Relaxed structures from a DFT study of HCl adsorbed on Si-terminated tetragonal MoSi2(112) precovered with 4.8 Cl per nm²

They can include metastable forms and reference structures, such as a clean host or a free molecule. Learned potentials proposed many of the starting structures, and made any amorphous part.

A slab (Cl7HMo24Si60), relaxed in rev-vdW-DF2 with the first 48 atoms held:
92
Lattice="12.8556 0 0 -3.222 9.6417 0 0 0 25" pbc="T T F"
Si 3.178 3.18 6
Si 9.606 3.18 6
Si -0.039 6.394 6
Si 6.389 6.394 6
Si 3.172 9.608 6
Si 9.6 9.608 6
Si 5.609 2.397 6.673
Si 12.036 2.397 6.673
Si 2.392 5.611 6.673
Si 8.82 5.611 6.673
Si -0.825 8.825 6.673
Si 5.603 8.825 6.673
Mo 1.581 1.583 7.321
Mo 8.009 1.583 7.321
Mo 4.793 4.797 7.321
Mo 11.22 4.797 7.321
Mo 1.576 8.011 7.321
Mo 8.004 8.011 7.321
Si 3.982 0.769 7.968
Si 10.41 0.769 7.968
Si 0.765 3.983 7.968
Si 7.193 3.983 7.968
Si 3.977 7.197 7.968
Si 10.404 7.197 7.968
Si 3.196 3.199 8.641
Si 9.624 3.199 8.641
Si -0.02 6.413 8.641
Si 6.407 6.413 8.641
Si 3.191 9.627 8.641
Si 9.619 9.627 8.641
Mo 5.597 2.385 9.289
Mo 12.024 2.385 9.289
Mo 2.38 5.599 9.289
Mo 8.808 5.599 9.289
Mo -0.836 8.813 9.289
Mo 5.591 8.813 9.289
Si 1.57 1.571 9.937
Si 7.997 1.571 9.937
Si 4.781 4.785 9.937
Si 11.209 4.785 9.937
Si 1.564 7.999 9.937
Si 7.992 7.999 9.937
Si 4 0.787 10.609
Si 10.428 0.787 10.609
Si 0.784 4.001 10.609
Si 7.212 4.001 10.609
Si 3.995 7.215 10.609
Si 10.423 7.215 10.609
Mo 9.624 3.199 11.242
Mo -0.02 6.411 11.245
Mo 6.408 6.414 11.247
Mo 3.189 9.627 11.244
Mo 3.195 3.197 11.257
Mo 9.62 9.628 11.254
Si 5.609 2.406 11.861
Si 12.046 2.402 11.866
Si 2.399 5.612 11.861
Si 8.826 5.619 11.857
Si -0.819 8.836 11.86
Si 5.611 8.832 11.858
Si 1.583 1.586 12.78
Si 7.998 1.572 12.768
Si 4.783 4.784 12.785
Si 11.209 4.789 12.764
Si 1.569 7.999 12.763
Si 7.999 8.007 12.774
Mo 4.016 0.794 13.14
Mo 10.435 0.799 13.128
Mo 0.791 4.014 13.14
Mo 7.225 4.012 13.124
Mo 4.007 7.226 13.125
Mo 10.434 7.223 13.128
Si 9.583 3.171 13.829
Si -0.051 6.374 13.833
Si 6.377 6.38 13.837
Si 3.167 9.582 13.834
Si 3.17 3.16 13.89
Si 9.591 9.603 13.85
Si 5.726 2.395 14.462
Si 12.021 2.493 14.479
Si 2.443 5.668 14.459
Si 8.87 5.659 14.464
Si -0.739 8.819 14.453
Si 5.653 8.874 14.466
Cl 5.943 2.364 16.534
Cl 2.416 5.855 16.54
Cl 11.823 2.502 16.556
Cl 8.874 5.655 16.551
Cl -0.737 8.687 16.574
Cl 5.649 8.873 16.552
H 2.573 1.266 16.95
Cl 2.472 2.57 17.005

A slab (Cl7HMo24Si60), relaxed in rev-vdW-DF2 with the first 48 atoms held:
92
Lattice="12.8556 0 0 -3.222 9.6417 0 0 0 25" pbc="T T F"
Si 3.178 3.18 6
Si 9.606 3.18 6
Si -0.039 6.394 6
Si 6.389 6.394 6
Si 3.172 9.608 6
Si 9.6 9.608 6
Si 5.609 2.397 6.673
Si 12.036 2.397 6.673
Si 2.392 5.611 6.673
Si 8.82 5.611 6.673
Si -0.825 8.825 6.673
Si 5.603 8.825 6.673
Mo 1.581 1.583 7.321
Mo 8.009 1.583 7.321
Mo 4.793 4.797 7.321
Mo 11.22 4.797 7.321
Mo 1.576 8.011 7.321
Mo 8.004 8.011 7.321
Si 3.982 0.769 7.968
Si 10.41 0.769 7.968
Si 0.765 3.983 7.968
Si 7.193 3.983 7.968
Si 3.977 7.197 7.968
Si 10.404 7.197 7.968
Si 3.196 3.199 8.641
Si 9.624 3.199 8.641
Si -0.02 6.413 8.641
Si 6.407 6.413 8.641
Si 3.191 9.627 8.641
Si 9.619 9.627 8.641
Mo 5.597 2.385 9.289
Mo 12.024 2.385 9.289
Mo 2.38 5.599 9.289
Mo 8.808 5.599 9.289
Mo -0.836 8.813 9.289
Mo 5.591 8.813 9.289
Si 1.57 1.571 9.937
Si 7.997 1.571 9.937
Si 4.781 4.785 9.937
Si 11.209 4.785 9.937
Si 1.564 7.999 9.937
Si 7.992 7.999 9.937
Si 4 0.787 10.609
Si 10.428 0.787 10.609
Si 0.784 4.001 10.609
Si 7.212 4.001 10.609
Si 3.995 7.215 10.609
Si 10.423 7.215 10.609
Mo 9.624 3.199 11.245
Mo -0.021 6.411 11.24
Mo 6.408 6.415 11.247
Mo 3.189 9.627 11.245
Mo 3.195 3.198 11.257
Mo 9.62 9.628 11.254
Si 5.61 2.404 11.862
Si 12.048 2.401 11.86
Si 2.401 5.612 11.86
Si 8.825 5.619 11.858
Si -0.819 8.834 11.865
Si 5.61 8.833 11.858
Si 1.585 1.585 12.778
Si 7.997 1.575 12.771
Si 4.78 4.788 12.785
Si 11.208 4.79 12.755
Si 1.565 8 12.769
Si 7.997 8.009 12.774
Mo 4.013 0.794 13.14
Mo 10.436 0.799 13.129
Mo 0.791 4.016 13.138
Mo 7.223 4.013 13.125
Mo 4.005 7.229 13.124
Mo 10.434 7.222 13.127
Si 9.581 3.175 13.834
Si -0.063 6.378 13.825
Si 6.373 6.386 13.838
Si 3.159 9.593 13.838
Si 9.591 9.602 13.85
Si 3.159 3.171 13.888
Si 5.675 2.437 14.461
Si 12.014 2.502 14.452
Si 2.393 5.725 14.461
Si 8.856 5.672 14.465
Si -0.75 8.83 14.48
Si 5.636 8.891 14.466
Cl 5.852 2.417 16.542
Cl 2.36 5.941 16.533
Cl 11.889 2.51 16.573
Cl 8.863 5.663 16.552
Cl -0.747 8.621 16.556
Cl 5.636 8.891 16.553
Cl 2.56 2.473 17.003
H 1.256 2.581 16.951

A slab (Cl7HMo24Si60), relaxed in rev-vdW-DF2 with the first 48 atoms held:
92
Lattice="12.8556 0 0 -3.222 9.6417 0 0 0 25" pbc="T T F"
Si 3.178 3.18 6
Si 9.606 3.18 6
Si -0.039 6.394 6
Si 6.389 6.394 6
Si 3.172 9.608 6
Si 9.6 9.608 6
Si 5.609 2.397 6.673
Si 12.036 2.397 6.673
Si 2.392 5.611 6.673
Si 8.82 5.611 6.673
Si -0.825 8.825 6.673
Si 5.603 8.825 6.673
Mo 1.581 1.583 7.321
Mo 8.009 1.583 7.321
Mo 4.793 4.797 7.321
Mo 11.22 4.797 7.321
Mo 1.576 8.011 7.321
Mo 8.004 8.011 7.321
Si 3.982 0.769 7.968
Si 10.41 0.769 7.968
Si 0.765 3.983 7.968
Si 7.193 3.983 7.968
Si 3.977 7.197 7.968
Si 10.404 7.197 7.968
Si 3.196 3.199 8.641
Si 9.624 3.199 8.641
Si -0.02 6.413 8.641
Si 6.407 6.413 8.641
Si 3.191 9.627 8.641
Si 9.619 9.627 8.641
Mo 5.597 2.385 9.289
Mo 12.024 2.385 9.289
Mo 2.38 5.599 9.289
Mo 8.808 5.599 9.289
Mo -0.836 8.813 9.289
Mo 5.591 8.813 9.289
Si 1.57 1.571 9.937
Si 7.997 1.571 9.937
Si 4.781 4.785 9.937
Si 11.209 4.785 9.937
Si 1.564 7.999 9.937
Si 7.992 7.999 9.937
Si 4 0.787 10.609
Si 10.428 0.787 10.609
Si 0.784 4.001 10.609
Si 7.212 4.001 10.609
Si 3.995 7.215 10.609
Si 10.423 7.215 10.609
Mo 9.623 3.199 11.241
Mo -0.021 6.411 11.244
Mo 6.408 6.415 11.247
Mo 3.19 9.626 11.245
Mo 3.196 3.198 11.258
Mo 9.62 9.628 11.255
Si 5.61 2.404 11.861
Si 12.046 2.401 11.866
Si 2.399 5.612 11.858
Si 8.826 5.62 11.857
Si -0.819 8.835 11.864
Si 5.61 8.832 11.859
Si 1.581 1.585 12.784
Si 7.997 1.573 12.769
Si 4.785 4.787 12.777
Si 11.208 4.788 12.762
Si 1.566 8.001 12.765
Si 7.999 8.009 12.776
Mo 4.016 0.793 13.138
Mo 10.435 0.8 13.129
Mo 0.79 4.014 13.14
Mo 7.224 4.013 13.123
Mo 4.006 7.226 13.127
Mo 10.434 7.223 13.129
Si 9.579 3.173 13.828
Si -0.057 6.379 13.831
Si 6.375 6.383 13.837
Si 3.163 9.588 13.836
Si 3.168 3.162 13.883
Si 9.589 9.605 13.854
Si 2.418 5.689 14.446
Si 5.704 2.414 14.461
Si 12.01 2.509 14.479
Si 8.864 5.666 14.465
Si -0.751 8.835 14.472
Si 5.645 8.881 14.467
Cl 5.918 2.406 16.533
Cl 11.798 2.549 16.556
Cl 8.868 5.656 16.551
Cl 2.382 5.858 16.561
Cl -0.726 8.683 16.558
Cl 5.642 8.877 16.554
Cl 2.423 2.358 16.978
H 2.27 3.654 17.065

A slab (Cl7HMo24Si60), relaxed in rev-vdW-DF2 with the first 48 atoms held:
92
Lattice="12.8556 0 0 -3.222 9.6417 0 0 0 25" pbc="T T F"
Si 3.178 3.18 6
Si 9.606 3.18 6
Si -0.039 6.394 6
Si 6.389 6.394 6
Si 3.172 9.608 6
Si 9.6 9.608 6
Si 5.609 2.397 6.673
Si 12.036 2.397 6.673
Si 2.392 5.611 6.673
Si 8.82 5.611 6.673
Si -0.825 8.825 6.673
Si 5.603 8.825 6.673
Mo 1.581 1.583 7.321
Mo 8.009 1.583 7.321
Mo 4.793 4.797 7.321
Mo 11.22 4.797 7.321
Mo 1.576 8.011 7.321
Mo 8.004 8.011 7.321
Si 3.982 0.769 7.968
Si 10.41 0.769 7.968
Si 0.765 3.983 7.968
Si 7.193 3.983 7.968
Si 3.977 7.197 7.968
Si 10.404 7.197 7.968
Si 3.196 3.199 8.641
Si 9.624 3.199 8.641
Si -0.02 6.413 8.641
Si 6.407 6.413 8.641
Si 3.191 9.627 8.641
Si 9.619 9.627 8.641
Mo 5.597 2.385 9.289
Mo 12.024 2.385 9.289
Mo 2.38 5.599 9.289
Mo 8.808 5.599 9.289
Mo -0.836 8.813 9.289
Mo 5.591 8.813 9.289
Si 1.57 1.571 9.937
Si 7.997 1.571 9.937
Si 4.781 4.785 9.937
Si 11.209 4.785 9.937
Si 1.564 7.999 9.937
Si 7.992 7.999 9.937
Si 4 0.787 10.609
Si 10.428 0.787 10.609
Si 0.784 4.001 10.609
Si 7.212 4.001 10.609
Si 3.995 7.215 10.609
Si 10.423 7.215 10.609
Mo 9.626 3.2 11.248
Mo -0.018 6.407 11.248
Mo 3.197 3.204 11.264
Mo 6.388 6.418 11.263
Mo 3.198 9.603 11.255
Mo 9.62 9.622 11.252
Si 2.369 5.643 11.832
Si 5.612 2.41 11.863
Si 12.044 2.396 11.851
Si 8.832 5.616 11.855
Si -0.81 8.825 11.861
Si 5.599 8.83 11.86
Si 1.573 1.57 12.746
Si 4.817 4.777 12.734
Si 8.021 8.005 12.747
Si 8.027 1.573 12.753
Si 11.213 4.787 12.761
Si 1.565 7.991 12.781
Mo 4.023 0.782 13.132
Mo 10.452 0.797 13.123
Mo 0.781 4 13.134
Mo 7.235 4.012 13.129
Mo 10.434 7.22 13.126
Mo 4.021 7.242 13.25
Si 9.609 3.158 13.842
Si -0.051 6.37 13.848
Si 6.451 6.356 13.842
Si 3.196 9.599 13.812
Si 3.228 3.03 13.887
Si 9.612 9.592 13.853
Si 2.644 5.285 14.232
Si -0.777 2.421 14.444
Si 5.913 2.275 14.479
Si 8.951 5.602 14.47
Si -0.753 8.82 14.463
Si 5.916 8.75 14.464
Cl 3.35 6.558 15.798
Cl 5.935 2.285 16.568
Cl 11.989 2.397 16.573
Cl 8.934 5.608 16.56
Cl -0.722 8.814 16.553
Cl 5.807 8.811 16.551
H 1.275 2.827 16.958
Cl 2.57 3.007 17.09

A slab (Cl7HMo24Si60), relaxed in rev-vdW-DF2 with the first 48 atoms held:
92
Lattice="12.8556 0 0 -3.222 9.6417 0 0 0 25" pbc="T T F"
Si 3.178 3.18 6
Si 9.606 3.18 6
Si -0.039 6.394 6
Si 6.389 6.394 6
Si 3.172 9.608 6
Si 9.6 9.608 6
Si 5.609 2.397 6.673
Si 12.036 2.397 6.673
Si 2.392 5.611 6.673
Si 8.82 5.611 6.673
Si -0.825 8.825 6.673
Si 5.603 8.825 6.673
Mo 1.581 1.583 7.321
Mo 8.009 1.583 7.321
Mo 4.793 4.797 7.321
Mo 11.22 4.797 7.321
Mo 1.576 8.011 7.321
Mo 8.004 8.011 7.321
Si 3.982 0.769 7.968
Si 10.41 0.769 7.968
Si 0.765 3.983 7.968
Si 7.193 3.983 7.968
Si 3.977 7.197 7.968
Si 10.404 7.197 7.968
Si 3.196 3.199 8.641
Si 9.624 3.199 8.641
Si -0.02 6.413 8.641
Si 6.407 6.413 8.641
Si 3.191 9.627 8.641
Si 9.619 9.627 8.641
Mo 5.597 2.385 9.289
Mo 12.024 2.385 9.289
Mo 2.38 5.599 9.289
Mo 8.808 5.599 9.289
Mo -0.836 8.813 9.289
Mo 5.591 8.813 9.289
Si 1.57 1.571 9.937
Si 7.997 1.571 9.937
Si 4.781 4.785 9.937
Si 11.209 4.785 9.937
Si 1.564 7.999 9.937
Si 7.992 7.999 9.937
Si 4 0.787 10.609
Si 10.428 0.787 10.609
Si 0.784 4.001 10.609
Si 7.212 4.001 10.609
Si 3.995 7.215 10.609
Si 10.423 7.215 10.609
Mo -0.017 6.414 11.247
Mo 6.4 6.406 11.239
Mo 3.201 3.196 11.256
Mo 9.623 3.176 11.257
Mo 3.193 9.622 11.26
Mo 9.6 9.626 11.265
Si 5.618 2.404 11.839
Si 12.034 2.396 11.865
Si 2.397 5.607 11.865
Si 8.791 5.625 11.885
Si -0.804 8.827 11.853
Si 5.552 8.858 11.857
Si 4.807 4.815 12.633
Si 8.104 7.964 12.641
Si 8.016 1.562 12.737
Si 11.235 4.785 12.742
Si 1.6 1.577 12.776
Si 1.574 8 12.756
Mo 4.011 0.79 13.127
Mo 0.797 4.005 13.119
Mo -2.389 7.22 13.131
Mo 10.467 0.822 13.231
Mo 7.237 4.007 13.161
Mo 3.996 7.198 13.158
Si 3.198 3.187 13.849
Si 9.642 3.153 13.81
Si -0.032 6.367 13.836
Si -3.192 9.567 13.845
Si 3.176 9.52 13.896
Si 6.177 8.198 14.067
Si 5.753 2.293 14.31
Si 6.119 5.894 14.409
Si -0.538 2.333 14.466
Si 9.175 5.456 14.479
Si 2.378 5.662 14.478
Si -0.707 8.83 14.461
Cl 9.767 0.018 15.654
Cl 5.711 5.687 16.543
Cl -0.641 2.366 16.554
Cl 9.25 5.455 16.572
Cl 2.209 5.652 16.568
Cl -0.694 8.844 16.556
H 5.765 3.744 16.814
Cl 5.703 2.385 16.883
